Relaxed structures from a DFT study of these cases:
- the reaction O-H* + Ru(EtCp)2 → O-Ru(EtCp)* + EtCpH (Ru(EtCp)2 = bis(ethylcyclopentadienyl)ruthenium) at a full inhibitor layer of aniline (bound by aniline + OH* → C6H6N* + H2O; 3.9 per nm²), less one molecule per cell, on amorphous Ta2O5 with 4.7 OH per nm²
- the reaction [C6H5N]H* + Ru(EtCp)2 → [C6H5N]Ru(EtCp)* + EtCpH (Ru(EtCp)2 = bis(ethylcyclopentadienyl)ruthenium) at a full inhibitor layer of aniline (bound by aniline + OH* → C6H6N* + H2O; 3.9 per nm²), less one molecule per cell, on amorphous Ta2O5 with 4.7 OH per nm²
- the reaction [C6H5N]H* + Ru(EtCp)2 → [C6H5N]Ru(EtCp)* + EtCpH (Ru(EtCp)2 = bis(ethylcyclopentadienyl)ruthenium) at a full inhibitor layer of aniline (bound by aniline + OH* → C6H6N* + H2O; 3.9 per nm²) on amorphous Ta2O5 with 4.7 OH per nm²
- bis(ethylcyclopentadienyl)ruthenium adsorbed on a full inhibitor layer of aniline (bound by aniline + OH* → C6H6N* + H2O; 3.9 per nm²) on amorphous Ta2O5 with 4.7 OH per nm²
- bis(ethylcyclopentadienyl)ruthenium adsorbed on a full inhibitor layer of aniline (bound by aniline + OH* → C6H6N* + H2O; 3.9 per nm²), less one molecule per cell, on amorphous Ta2O5 with 4.7 OH per nm²

They can include metastable forms and reference structures, such as a clean host or a free molecule. Learned potentials proposed many of the starting structures, and made any amorphous part.

A slab (C44H55N5O61RuTa24), relaxed in r2SCAN+rVV10 with the first 49 atoms held:
190
Lattice="11.1278 0 0 -0.443 11.4116 0 0 0 32.5" pbc="T T F"
H 3.724 9.519 6
H 2.882 7.387 6.176
O 2.842 9.295 6.318
O 2.924 6.495 6.567
H 0.595 9.244 6.573
H 1.854 0.684 7.546
O 0.745 9.534 7.479
H 6.773 5.905 7.679
O 9.882 7.999 7.74
O 7.698 6.181 7.752
O 4.599 10.291 7.785
O 2.536 0.328 8.125
O 4.84 5.154 8.054
Ta 2.679 9.712 8.248
Ta 3.183 6.081 8.387
O 7.596 0.341 8.471
O 9.711 10.951 8.577
H 5.228 4.593 8.747
O 1.61 5.16 8.701
O 10.525 2.332 8.774
O 10.202 5.142 8.752
Ta 9.133 6.652 8.841
O 3.209 7.957 8.753
Ta 5.841 0.005 9.033
O 1.934 2.64 8.963
Ta 10.502 9.309 9.037
O 4.866 1.625 9.154
Ta 9.224 1.087 9.33
Ta 0.371 3.85 9.551
O 7.918 2.576 9.663
O 1.227 9.525 9.707
Ta 3.028 1.444 9.814
O 8.508 8.423 9.819
O 3.427 10.754 9.916
O -0.254 7.551 10.129
O 3.652 5.793 10.381
O 8.093 5.995 10.474
O 5.946 4.169 10.618
O 5.814 10.594 10.649
Ta 7.89 4.029 10.814
O 9.86 3.814 10.904
O 9.649 0.663 11.041
O 5.704 8.032 10.97
O 10.435 9.963 11.014
O 1.763 1.004 11.234
O 3.557 2.826 11.165
O 1.224 3.877 11.188
Ta 7.494 7.897 11.373
O 2.809 8.551 11.393
Ta 4.326 4.61 11.549
Ta 0.822 8.412 11.565
Ta 4.369 9.517 11.56
Ta -0.254 11.359 12.269
O 1.355 6.794 12.481
O 7.637 9.364 12.547
O 3.815 11.187 12.526
O -0.055 1.986 12.581
O 8 3.48 12.571
Ta 1.935 2.702 12.696
O 1.013 9.975 12.725
O 10.292 8.057 12.772
O 2.914 4.626 12.933
O 5.374 5.511 12.898
Ta 10.075 3.599 12.955
O 9.956 5.44 12.965
O 7.722 6.813 13.001
O 4.83 8.916 13.267
H 7.937 1.286 13.748
O 3.565 2.331 13.677
O 9.616 10.942 13.651
O 1.657 0.864 13.779
O 0.778 3.924 13.793
Ta 3.529 0.416 14.079
O 7.491 0.492 14.067
Ta 1.845 5.856 14.104
Ta 9.709 6.97 14.12
Ta 6.518 5.937 14.32
Ta 8.052 10.09 14.314
O 2.935 7.352 14.635
O 9.364 3.121 14.682
O 0.203 6.499 14.982
O 8.719 8.449 14.979
O 8.354 5.655 15.122
Ta 4.231 8.628 15.104
O 3.091 10.137 15.064
H 10.81 0.913 15.231
H 3.317 3.991 15.236
O 6.302 4.282 15.273
O 5.687 7.211 15.306
O 6.172 9.96 15.284
O 4.912 0.907 15.369
N 2.788 4.782 15.6
Ta 8.042 3.748 15.864
Ta 6.573 0.348 16.061
C 10.691 1.072 16.29
N 8.326 10.933 16.331
O 7.42 2.03 16.356
H 1.142 2.516 16.369
C 0.395 1.976 16.943
C 9.698 0.383 16.987
C 2.88 4.821 16.976
H 8.134 10.155 16.964
H 4.092 3.043 17.109
N 4.156 8.5 17.147
H 2.087 10.217 17.085
H 1.715 6.619 17.206
H 4.809 7.79 17.467
N 8.698 4.358 17.607
C 3.583 3.819 17.676
C 2.237 5.821 17.725
C 8.741 5.707 18.015
H 6.606 5.952 18
N 5.69 11.379 17.959
H 9.388 3.763 18.071
H 10.879 5.74 18.099
C 7.565 6.445 18.147
C 2.391 9.918 18.078
H 5.293 10.446 18.076
C 9.975 6.322 18.228
C 3.445 9.004 18.234
C 0.263 2.211 18.308
C 9.583 0.609 18.366
H 6.456 2.576 18.456
C 7.635 7.791 18.49
C 10.037 7.661 18.579
H 6.722 8.368 18.601
H -0.129 8.136 18.745
C 8.865 8.4 18.711
H 0.922 2.913 18.808
H 8.805 0.108 18.93
C 10.414 1.512 19.017
H 8.919 9.44 19.007
H 0.94 11.153 19.039
C 3.589 3.792 19.062
C 2.246 5.781 19.112
C 6.355 0.565 19.209
C 1.742 10.439 19.188
C 6.541 1.946 19.33
C 3.785 8.603 19.537
H 4.111 2.993 19.575
H 1.722 6.55 19.671
H 4.566 7.858 19.674
C 2.912 4.766 19.793
H 10.281 1.681 20.08
H 5.853 10.116 20.285
H 10.865 4.568 20.391
C 5.999 11.187 20.362
C 2.11 10.058 20.476
C 6.835 2.513 20.561
H 6.996 3.583 20.627
C 3.127 9.123 20.64
H 8.679 6.126 20.658
H 2.897 4.728 20.876
C 10.181 4.568 21.227
H 6.359 6.518 21.295
H 1.61 10.479 21.339
C 9.026 5.398 21.373
H 9.103 8.607 21.378
H 10.316 9.873 21.519
C 6.71 0.353 21.595
H 3.411 8.797 21.634
C 6.922 1.723 21.703
H 0.733 8.079 21.705
H 8.633 10.236 21.893
C 9.406 9.471 21.973
C 6.56 6.818 22.327
H 7.271 7.645 22.299
C 10.289 3.759 22.4
H 6.319 11.134 22.475
H -0.066 3.033 22.602
C 8.409 5.107 22.631
H 7.154 2.173 22.66
C 0.564 7.625 22.669
H 2.22 6.123 22.803
H 5.625 7.183 22.756
Ru 10.451 5.854 22.964
H 6.368 4.836 23.127
C 7.106 5.649 23.139
C 9.204 4.098 23.267
C 1.353 6.586 23.251
C 9.639 9.063 23.421
C 10.636 7.958 23.578
H 8.695 8.757 23.884
H 9.987 9.931 23.994
H 9.005 3.662 24.235
H 7.218 5.937 24.188
C 0.787 6.263 24.522
C 10.778 7.106 24.719
H 1.15 5.513 25.208
H 10.134 7.11 25.587

A slab (C44H55N5O61RuTa24), relaxed in r2SCAN+rVV10 with the first 49 atoms held:
190
Lattice="11.1278 0 0 -0.443 11.4116 0 0 0 32.5" pbc="T T F"
H 3.724 9.519 6
H 2.882 7.387 6.176
O 2.842 9.295 6.318
O 2.924 6.495 6.567
H 0.595 9.244 6.573
H 1.854 0.684 7.546
O 0.745 9.534 7.479
H 6.773 5.905 7.679
O 9.882 7.999 7.74
O 7.698 6.181 7.752
O 4.599 10.291 7.785
O 2.536 0.328 8.125
O 4.84 5.154 8.054
Ta 2.679 9.712 8.248
Ta 3.183 6.081 8.387
O 7.596 0.341 8.471
O 9.711 10.951 8.577
H 5.228 4.593 8.747
O 1.61 5.16 8.701
O 10.525 2.332 8.774
O 10.202 5.142 8.752
Ta 9.133 6.652 8.841
O 3.209 7.957 8.753
Ta 5.841 0.005 9.033
O 1.934 2.64 8.963
Ta 10.502 9.309 9.037
O 4.866 1.625 9.154
Ta 9.224 1.087 9.33
Ta 0.371 3.85 9.551
O 7.918 2.576 9.663
O 1.227 9.525 9.707
Ta 3.028 1.444 9.814
O 8.508 8.423 9.819
O 3.427 10.754 9.916
O -0.254 7.551 10.129
O 3.652 5.793 10.381
O 8.093 5.995 10.474
O 5.946 4.169 10.618
O 5.814 10.594 10.649
Ta 7.89 4.029 10.814
O 9.86 3.814 10.904
O 9.649 0.663 11.041
O 5.704 8.032 10.97
O 10.435 9.963 11.014
O 1.763 1.004 11.234
O 3.557 2.826 11.165
O 1.224 3.877 11.188
Ta 7.494 7.897 11.373
O 2.809 8.551 11.393
Ta 4.323 4.605 11.553
Ta 0.822 8.419 11.564
Ta 4.367 9.519 11.56
Ta -0.265 11.358 12.281
O 1.362 6.811 12.494
O 7.625 9.363 12.545
O 3.802 11.182 12.523
O -0.065 1.988 12.583
O 8.01 3.484 12.574
Ta 1.931 2.694 12.698
O 1.013 9.977 12.728
O 10.288 8.068 12.757
Ta 10.082 3.617 12.935
O 2.913 4.636 12.938
O 5.397 5.447 12.925
O 9.959 5.453 12.955
O 7.732 6.807 13.004
O 4.829 8.919 13.27
O 9.603 10.94 13.646
H 7.944 1.31 13.713
O 3.545 2.327 13.683
O 1.643 0.865 13.773
O 0.771 3.929 13.786
Ta 3.517 0.4 14.081
O 7.51 0.52 14.056
Ta 1.834 5.855 14.113
Ta 9.704 6.99 14.111
Ta 6.544 5.914 14.333
Ta 8.017 10.097 14.31
O 9.377 3.158 14.692
O 2.925 7.359 14.686
O 0.194 6.507 14.978
O 8.733 8.471 14.977
H 10.654 1.015 15.144
Ta 4.228 8.632 15.099
O 3.072 10.139 15.088
O 8.391 5.691 15.162
O 4.935 0.909 15.307
H 3.347 4.037 15.252
O 5.721 7.231 15.25
O 6.184 9.984 15.27
O 6.371 4.309 15.38
N 2.741 4.773 15.61
Ta 8.141 3.784 15.921
Ta 6.585 0.401 16.062
C 10.661 1.081 16.218
H 1.153 2.481 16.235
N 8.298 10.95 16.341
O 7.406 2.068 16.366
C 0.465 1.903 16.844
C 9.744 0.338 16.961
C 2.793 4.805 16.989
H 1.796 9.397 17.049
H 8.083 10.187 16.982
H 4.336 3.307 17.12
N 4.339 8.528 17.14
H 1.255 6.3 17.217
H 5.216 8.125 17.457
N 8.986 4.168 17.649
C 3.678 3.961 17.686
C 1.944 5.641 17.733
H 9.937 3.808 17.759
N 5.959 0.051 17.912
H 4.896 10.649 17.912
C 2.162 9.172 18.044
H 6.464 4.933 18.067
C 0.508 1.998 18.231
C 3.481 8.72 18.215
C 9.8 0.424 18.358
H 1.24 2.634 18.716
C 8.505 4.809 18.788
H 7.631 1.918 18.866
C 7.156 5.171 18.875
C 10.733 1.246 18.978
H 0.311 9.67 18.985
H 8.655 11.267 18.961
C 5.858 0.728 19.136
C 3.704 3.951 19.072
C 1.98 5.624 19.119
C 1.326 9.317 19.142
C 6.797 1.692 19.518
C 3.929 8.452 19.519
H 4.393 3.293 19.585
H 1.332 6.296 19.669
H 4.955 8.128 19.66
H 3.595 11.137 19.699
C 2.855 4.781 19.801
H 10.404 4.795 19.796
C 9.357 5.074 19.867
C 4.787 0.449 19.997
C 6.669 5.776 20.022
H 10.751 1.3 20.059
H 5.61 6 20.086
H 9.333 8.48 20.414
C 1.77 9.016 20.428
C 3.082 8.588 20.606
C 6.667 2.35 20.733
H 2.882 4.774 20.885
H 7.399 3.101 21.008
C 8.861 5.697 21.003
C 8.945 9.325 20.964
C 7.517 6.047 21.092
C 4.67 1.109 21.211
H 6.77 8.837 21.183
H -0.391 10.644 21.233
H 1.103 9.1 21.277
C 7.589 9.514 21.369
C 9.688 10.46 21.409
C 5.608 2.064 21.589
H 3.451 8.363 21.601
H 9.487 2.03 21.813
H 9.535 5.923 21.822
H 3.828 0.88 21.855
H 7.142 6.535 21.982
C 7.501 10.758 22.063
C 8.801 11.356 22.088
H 5.51 2.589 22.532
H 6.599 11.184 22.474
C 9.615 1.294 22.619
H 10.683 1.293 22.864
Ru 8.874 9.434 23.141
H 0.919 10.662 23.168
H 7.74 1.797 23.581
C 8.802 1.744 23.825
H 8.613 6.587 23.836
H -0.033 7.631 23.76
H 1.72 9.283 23.918
C 1.32 10.281 24.108
H 9.118 2.734 24.159
C 8.912 7.541 24.24
C 10.229 8.095 24.206
H 2.154 10.916 24.411
H 8.921 1.042 24.652
C 8.064 8.458 24.929
C 10.205 9.361 24.878
H 7.012 8.326 25.126
C 0.239 10.254 25.181
C 8.861 9.573 25.323
H -0.136 11.267 25.353
H 8.517 10.431 25.881
H 0.683 9.931 26.131

A slab (C44H55N5O61RuTa24), relaxed in r2SCAN+rVV10 with the first 49 atoms held:
190
Lattice="11.1278 0 0 -0.443 11.4116 0 0 0 32.5" pbc="T T F"
H 3.724 9.519 6
H 2.882 7.387 6.176
O 2.842 9.295 6.318
O 2.924 6.495 6.567
H 0.595 9.244 6.573
H 1.854 0.684 7.546
O 0.745 9.534 7.479
H 6.773 5.905 7.679
O 9.882 7.999 7.74
O 7.698 6.181 7.752
O 4.599 10.291 7.785
O 2.536 0.328 8.125
O 4.84 5.154 8.054
Ta 2.679 9.712 8.248
Ta 3.183 6.081 8.387
O 7.596 0.341 8.471
O 9.711 10.951 8.577
H 5.228 4.593 8.747
O 1.61 5.16 8.701
O 10.525 2.332 8.774
O 10.202 5.142 8.752
Ta 9.133 6.652 8.841
O 3.209 7.957 8.753
Ta 5.841 0.005 9.033
O 1.934 2.64 8.963
Ta 10.502 9.309 9.037
O 4.866 1.625 9.154
Ta 9.224 1.087 9.33
Ta 0.371 3.85 9.551
O 7.918 2.576 9.663
O 1.227 9.525 9.707
Ta 3.028 1.444 9.814
O 8.508 8.423 9.819
O 3.427 10.754 9.916
O -0.254 7.551 10.129
O 3.652 5.793 10.381
O 8.093 5.995 10.474
O 5.946 4.169 10.618
O 5.814 10.594 10.649
Ta 7.89 4.029 10.814
O 9.86 3.814 10.904
O 9.649 0.663 11.041
O 5.704 8.032 10.97
O 10.435 9.963 11.014
O 1.763 1.004 11.234
O 3.557 2.826 11.165
O 1.224 3.877 11.188
Ta 7.494 7.897 11.373
O 2.809 8.551 11.393
Ta 4.326 4.609 11.55
Ta 0.821 8.411 11.566
Ta 4.369 9.517 11.56
Ta -0.255 11.357 12.271
O 1.354 6.793 12.482
O 3.817 11.187 12.527
O -0.055 1.985 12.582
O 7.998 3.481 12.57
O 7.638 9.361 12.552
Ta 1.936 2.699 12.695
O 1.011 9.973 12.726
O 10.289 8.054 12.77
O 2.913 4.623 12.933
O 5.373 5.508 12.9
Ta 10.071 3.597 12.954
O 9.956 5.436 12.966
O 7.72 6.811 13.001
O 4.831 8.914 13.266
O 3.563 2.331 13.68
O 9.617 10.941 13.65
O 1.659 0.862 13.776
H 7.97 1.294 13.778
O 0.776 3.921 13.794
Ta 3.531 0.414 14.081
O 7.508 0.503 14.081
Ta 1.838 5.846 14.102
Ta 9.706 6.969 14.12
Ta 6.518 5.936 14.321
Ta 8.052 10.088 14.322
O 2.926 7.348 14.636
O 9.355 3.117 14.68
O 0.198 6.495 14.982
O 8.725 8.449 14.986
O 8.352 5.655 15.122
Ta 4.222 8.618 15.098
O 3.09 10.134 15.057
H 10.812 0.919 15.204
H 3.315 3.992 15.249
O 6.302 4.281 15.275
O 5.686 7.213 15.306
O 6.185 9.962 15.278
O 4.919 0.9 15.368
N 2.783 4.784 15.603
Ta 8.041 3.747 15.868
Ta 6.578 0.35 16.066
C 10.708 1.085 16.262
H 1.159 2.531 16.304
N 8.344 10.944 16.339
O 7.419 2.032 16.377
C 0.421 1.996 16.894
C 9.724 0.4 16.977
C 2.906 4.868 16.976
H 1.905 9.999 16.988
H 8.16 10.17 16.979
H 4.191 3.144 17.135
N 4.143 8.51 17.14
H 1.661 6.614 17.177
H 4.824 7.841 17.489
N 8.71 4.363 17.604
C 3.67 3.922 17.689
C 2.239 5.864 17.707
H 6.62 5.984 17.876
C 8.747 5.707 18.024
C 2.242 9.795 17.995
N 5.687 11.351 17.955
H 9.409 3.77 18.058
C 7.575 6.461 18.087
H 5.245 10.435 18.053
H 10.877 5.713 18.248
C 3.387 9.01 18.199
C 0.309 2.245 18.258
C 9.973 6.304 18.323
C 9.633 0.638 18.357
C 7.64 7.802 18.446
H 6.468 2.519 18.545
H 6.731 8.393 18.494
H 0.972 2.954 18.743
C 10.026 7.637 18.695
C 8.859 8.392 18.761
H 8.871 0.136 18.94
H -0.146 8.095 18.929
H 0.666 10.92 18.892
C 10.471 1.552 18.986
C 3.727 3.955 19.075
C 2.301 5.885 19.092
H 8.903 9.428 19.075
C 1.541 10.307 19.077
C 6.441 0.477 19.213
C 6.628 1.852 19.381
C 3.768 8.726 19.521
H 4.301 3.201 19.601
H 1.768 6.658 19.636
H 4.619 8.073 19.695
C 3.038 4.932 19.79
H 10.355 1.731 20.049
H 6.048 9.978 20.201
C 6.192 11.046 20.315
C 1.947 10.045 20.383
C 7.038 2.363 20.604
H 8.493 6.236 20.613
C 3.06 9.241 20.596
H 7.208 3.429 20.706
H 10.837 4.899 20.714
H 3.074 4.95 20.873
H 6.339 6.967 21.151
H 10.314 9.219 21.187
H 1.4 10.459 21.221
C 10.045 4.853 21.448
C 8.801 5.561 21.394
C 7.026 0.154 21.54
H 3.388 9.016 21.605
C 7.244 1.52 21.691
H 10.066 0.11 21.853
H 8.705 9.195 21.876
C 9.759 9.368 22.117
C 6.251 7.002 22.239
H 1.107 7.773 22.337
H 6.733 10.893 22.377
H 5.954 4.889 22.494
H 5.218 7.26 22.483
H 7.573 1.926 22.639
C 8.041 5.238 22.565
H 6.905 7.798 22.601
C 9.941 10.804 22.611
C 10.063 4.09 22.657
C 6.637 5.666 22.863
H -0.142 11.003 22.862
H 10.868 3.454 22.994
Ru 9.909 6.207 23.141
C 0.367 7.696 23.122
C 10.227 8.365 23.123
C 8.833 4.332 23.346
H 9.35 10.984 23.512
H 6.499 5.703 23.948
H 8.543 3.908 24.297
C 0.471 6.912 24.313
C 9.552 7.987 24.33
H 1.306 6.288 24.595
H 8.572 8.326 24.635
C 10.395 7.093 25.063
H 10.162 6.632 26.011

A slab (C30H37N5O61Ta24), relaxed in r2SCAN+rVV10 with the first 49 atoms held:
157
Lattice="11.1278 0 0 -0.443 11.4116 0 0 0 30" pbc="T T F"
H 3.724 9.519 6
H 2.882 7.387 6.176
O 2.842 9.295 6.318
O 2.924 6.495 6.567
H 0.595 9.244 6.573
H 1.854 0.684 7.546
O 0.745 9.534 7.479
H 6.773 5.905 7.679
O 9.882 7.999 7.74
O 7.698 6.181 7.752
O 4.599 10.291 7.785
O 2.536 0.328 8.125
O 4.84 5.154 8.054
Ta 2.679 9.712 8.248
Ta 3.183 6.081 8.387
O 7.596 0.341 8.471
O 9.711 10.951 8.577
H 5.228 4.593 8.747
O 1.61 5.16 8.701
O 10.525 2.332 8.774
O 10.202 5.142 8.752
Ta 9.133 6.652 8.841
O 3.209 7.957 8.753
Ta 5.841 0.005 9.033
O 1.934 2.64 8.963
Ta 10.502 9.309 9.037
O 4.866 1.625 9.154
Ta 9.224 1.087 9.33
Ta 0.371 3.85 9.551
O 7.918 2.576 9.663
O 1.227 9.525 9.707
Ta 3.028 1.444 9.814
O 8.508 8.423 9.819
O 3.427 10.754 9.916
O -0.254 7.551 10.129
O 3.652 5.793 10.381
O 8.093 5.995 10.474
O 5.946 4.169 10.618
O 5.814 10.594 10.649
Ta 7.89 4.029 10.814
O 9.86 3.814 10.904
O 9.649 0.663 11.041
O 5.704 8.032 10.97
O 10.435 9.963 11.014
O 1.763 1.004 11.234
O 3.557 2.826 11.165
O 1.224 3.877 11.188
Ta 7.494 7.897 11.373
O 2.809 8.551 11.393
Ta 4.325 4.608 11.55
Ta 0.822 8.412 11.564
Ta 4.369 9.518 11.559
Ta -0.256 11.358 12.272
O 1.349 6.795 12.477
O 7.635 9.364 12.548
O 3.813 11.188 12.525
O -0.059 1.985 12.583
O 8 3.479 12.571
Ta 1.932 2.701 12.695
O 1.011 9.974 12.728
O 10.286 8.059 12.766
O 2.912 4.629 12.933
O 5.38 5.489 12.911
Ta 10.071 3.6 12.956
O 9.951 5.439 12.969
O 7.72 6.81 13.003
O 4.836 8.916 13.262
O 3.559 2.333 13.679
O 9.615 10.943 13.652
O 1.655 0.863 13.778
H 7.959 1.301 13.764
O 0.774 3.924 13.789
Ta 3.526 0.414 14.079
O 7.507 0.507 14.075
Ta 1.842 5.855 14.101
Ta 9.709 6.976 14.119
Ta 6.526 5.931 14.326
Ta 8.048 10.091 14.315
O 2.937 7.348 14.631
O 9.361 3.133 14.69
O 0.202 6.509 14.98
O 8.722 8.453 14.98
O 8.363 5.667 15.141
Ta 4.234 8.624 15.098
O 3.099 10.137 15.058
H 10.77 0.955 15.22
H 3.286 3.982 15.258
O 6.324 4.288 15.307
O 5.699 7.217 15.3
O 6.174 9.971 15.276
O 4.919 0.914 15.358
N 2.754 4.777 15.604
Ta 8.068 3.764 15.895
Ta 6.576 0.366 16.055
C 10.681 1.079 16.286
N 8.328 10.926 16.337
O 7.433 2.039 16.372
H 1.131 2.524 16.367
C 0.403 1.962 16.944
H 1.766 9.704 16.879
C 9.713 0.361 16.989
C 2.857 4.862 16.978
H 8.123 10.155 16.973
N 4.156 8.509 17.137
H 4.131 3.134 17.153
H 1.588 6.598 17.164
H 4.869 7.894 17.516
N 8.774 4.349 17.637
H 6.749 6.081 17.602
C 3.613 3.919 17.7
C 2.182 5.862 17.697
C 2.111 9.61 17.899
N 5.674 11.382 17.948
H 9.466 3.722 18.054
C 7.646 6.457 18.086
H 5.235 10.467 18.068
C 8.761 5.624 18.222
C 3.339 8.986 18.162
C 0.315 2.147 18.321
C 9.642 0.535 18.377
H 6.823 8.403 18.449
H 6.353 2.571 18.483
C 7.684 7.754 18.579
H 0.392 10.578 18.708
H 0.989 2.83 18.825
C 9.889 6.095 18.901
C 1.334 10.093 18.939
H 8.451 11.409 18.945
C 10.491 1.418 19.033
H 10.757 5.454 19
C 3.675 3.969 19.084
C 2.266 5.911 19.079
C 6.426 0.545 19.19
C 8.812 8.228 19.24
C 6.559 1.929 19.328
C 9.908 7.387 19.407
C 3.73 8.829 19.501
H 4.244 3.218 19.619
H 1.753 6.705 19.61
H 8.838 9.237 19.633
H 4.647 8.29 19.721
C 3.004 4.967 19.787
H 10.791 7.75 19.92
H 10.402 1.535 20.107
H 6.115 10.072 20.217
C 1.746 9.963 20.263
C 6.218 11.147 20.308
C 6.952 2.483 20.537
C 2.947 9.318 20.536
H 7.053 3.56 20.615
H 3.057 5.007 20.868
H 1.136 10.355 21.068
C 7.044 0.296 21.518
C 7.202 1.673 21.639
H 3.278 9.19 21.56
H 6.785 11.061 22.368
H 7.508 2.108 22.583

A slab (C30H37N5O61Ta24), relaxed in r2SCAN+rVV10 with the first 49 atoms held:
157
Lattice="11.1278 0 0 -0.443 11.4116 0 0 0 30" pbc="T T F"
H 3.724 9.519 6
H 2.882 7.387 6.176
O 2.842 9.295 6.318
O 2.924 6.495 6.567
H 0.595 9.244 6.573
H 1.854 0.684 7.546
O 0.745 9.534 7.479
H 6.773 5.905 7.679
O 9.882 7.999 7.74
O 7.698 6.181 7.752
O 4.599 10.291 7.785
O 2.536 0.328 8.125
O 4.84 5.154 8.054
Ta 2.679 9.712 8.248
Ta 3.183 6.081 8.387
O 7.596 0.341 8.471
O 9.711 10.951 8.577
H 5.228 4.593 8.747
O 1.61 5.16 8.701
O 10.525 2.332 8.774
O 10.202 5.142 8.752
Ta 9.133 6.652 8.841
O 3.209 7.957 8.753
Ta 5.841 0.005 9.033
O 1.934 2.64 8.963
Ta 10.502 9.309 9.037
O 4.866 1.625 9.154
Ta 9.224 1.087 9.33
Ta 0.371 3.85 9.551
O 7.918 2.576 9.663
O 1.227 9.525 9.707
Ta 3.028 1.444 9.814
O 8.508 8.423 9.819
O 3.427 10.754 9.916
O -0.254 7.551 10.129
O 3.652 5.793 10.381
O 8.093 5.995 10.474
O 5.946 4.169 10.618
O 5.814 10.594 10.649
Ta 7.89 4.029 10.814
O 9.86 3.814 10.904
O 9.649 0.663 11.041
O 5.704 8.032 10.97
O 10.435 9.963 11.014
O 1.763 1.004 11.234
O 3.557 2.826 11.165
O 1.224 3.877 11.188
Ta 7.494 7.897 11.373
O 2.809 8.551 11.393
Ta 4.324 4.607 11.55
Ta 0.822 8.411 11.565
Ta 4.368 9.518 11.559
Ta -0.257 11.357 12.273
O 1.351 6.797 12.479
O 7.634 9.363 12.548
O 3.811 11.185 12.529
O -0.059 1.985 12.583
O 8 3.481 12.572
Ta 1.932 2.701 12.696
O 1.01 9.973 12.729
O 10.284 8.06 12.763
O 2.913 4.627 12.935
O 5.38 5.487 12.911
Ta 10.072 3.601 12.954
O 9.953 5.441 12.965
O 7.722 6.809 13.002
O 4.835 8.913 13.262
O 3.559 2.33 13.679
O 9.613 10.942 13.653
O 1.653 0.863 13.778
H 7.965 1.302 13.769
O 0.774 3.925 13.788
Ta 3.523 0.412 14.081
O 7.508 0.509 14.075
Ta 1.841 5.854 14.105
Ta 9.709 6.976 14.116
Ta 6.528 5.93 14.323
Ta 8.045 10.089 14.315
O 2.936 7.349 14.639
O 9.365 3.137 14.69
O 0.2 6.51 14.979
O 8.722 8.452 14.979
O 8.366 5.668 15.142
Ta 4.234 8.625 15.097
O 3.095 10.136 15.065
H 10.742 0.978 15.218
H 3.278 3.979 15.264
O 6.327 4.291 15.314
O 5.705 7.218 15.295
O 6.173 9.971 15.272
O 4.917 0.91 15.36
N 2.746 4.776 15.61
Ta 8.072 3.769 15.895
Ta 6.578 0.369 16.054
C 10.666 1.086 16.286
N 8.325 10.92 16.338
O 7.436 2.04 16.364
H 1.104 2.544 16.369
C 0.389 1.966 16.948
H 1.749 9.611 16.886
C 9.713 0.349 16.991
C 2.849 4.862 16.984
H 8.117 10.149 16.972
N 4.185 8.512 17.138
H 4.136 3.143 17.158
H 1.564 6.585 17.171
H 6.799 6.141 17.531
H 4.925 7.927 17.513
N 8.768 4.343 17.644
C 3.613 3.924 17.705
C 2.165 5.856 17.702
C 2.1 9.529 17.906
N 5.683 11.392 17.951
H 9.454 3.706 18.057
C 7.675 6.473 18.08
H 5.237 10.482 18.077
C 3.355 8.956 18.165
C 0.319 2.127 18.328
C 8.755 5.603 18.259
C 9.661 0.499 18.383
H 6.887 8.433 18.445
H 6.387 2.584 18.468
C 7.72 7.756 18.61
H 0.341 10.414 18.724
H 0.993 2.809 18.834
C 1.305 9.973 18.95
C 10.513 1.377 19.041
C 9.85 6.022 19.022
H 8.482 11.355 18.951
C 3.677 3.978 19.089
C 2.252 5.909 19.084
C 6.442 0.561 19.189
H 10.693 5.353 19.154
C 6.588 1.945 19.318
C 8.818 8.178 19.352
C 3.757 8.816 19.502
H 4.252 3.231 19.625
H 1.734 6.701 19.613
C 9.875 7.298 19.563
H 4.697 8.316 19.718
C 3.001 4.973 19.791
H 8.849 9.177 19.77
H 10.438 1.476 20.119
H 10.737 7.62 20.136
H 6.111 10.095 20.23
C 1.727 9.859 20.272
C 6.224 11.17 20.314
C 6.985 2.504 20.523
C 2.957 9.269 20.54
H 7.097 3.581 20.592
H 3.057 5.015 20.872
H 1.103 10.221 21.08
C 7.054 0.324 21.52
C 7.226 1.7 21.631
H 3.298 9.156 21.563
H 6.786 11.094 22.375
H 7.535 2.139 22.572
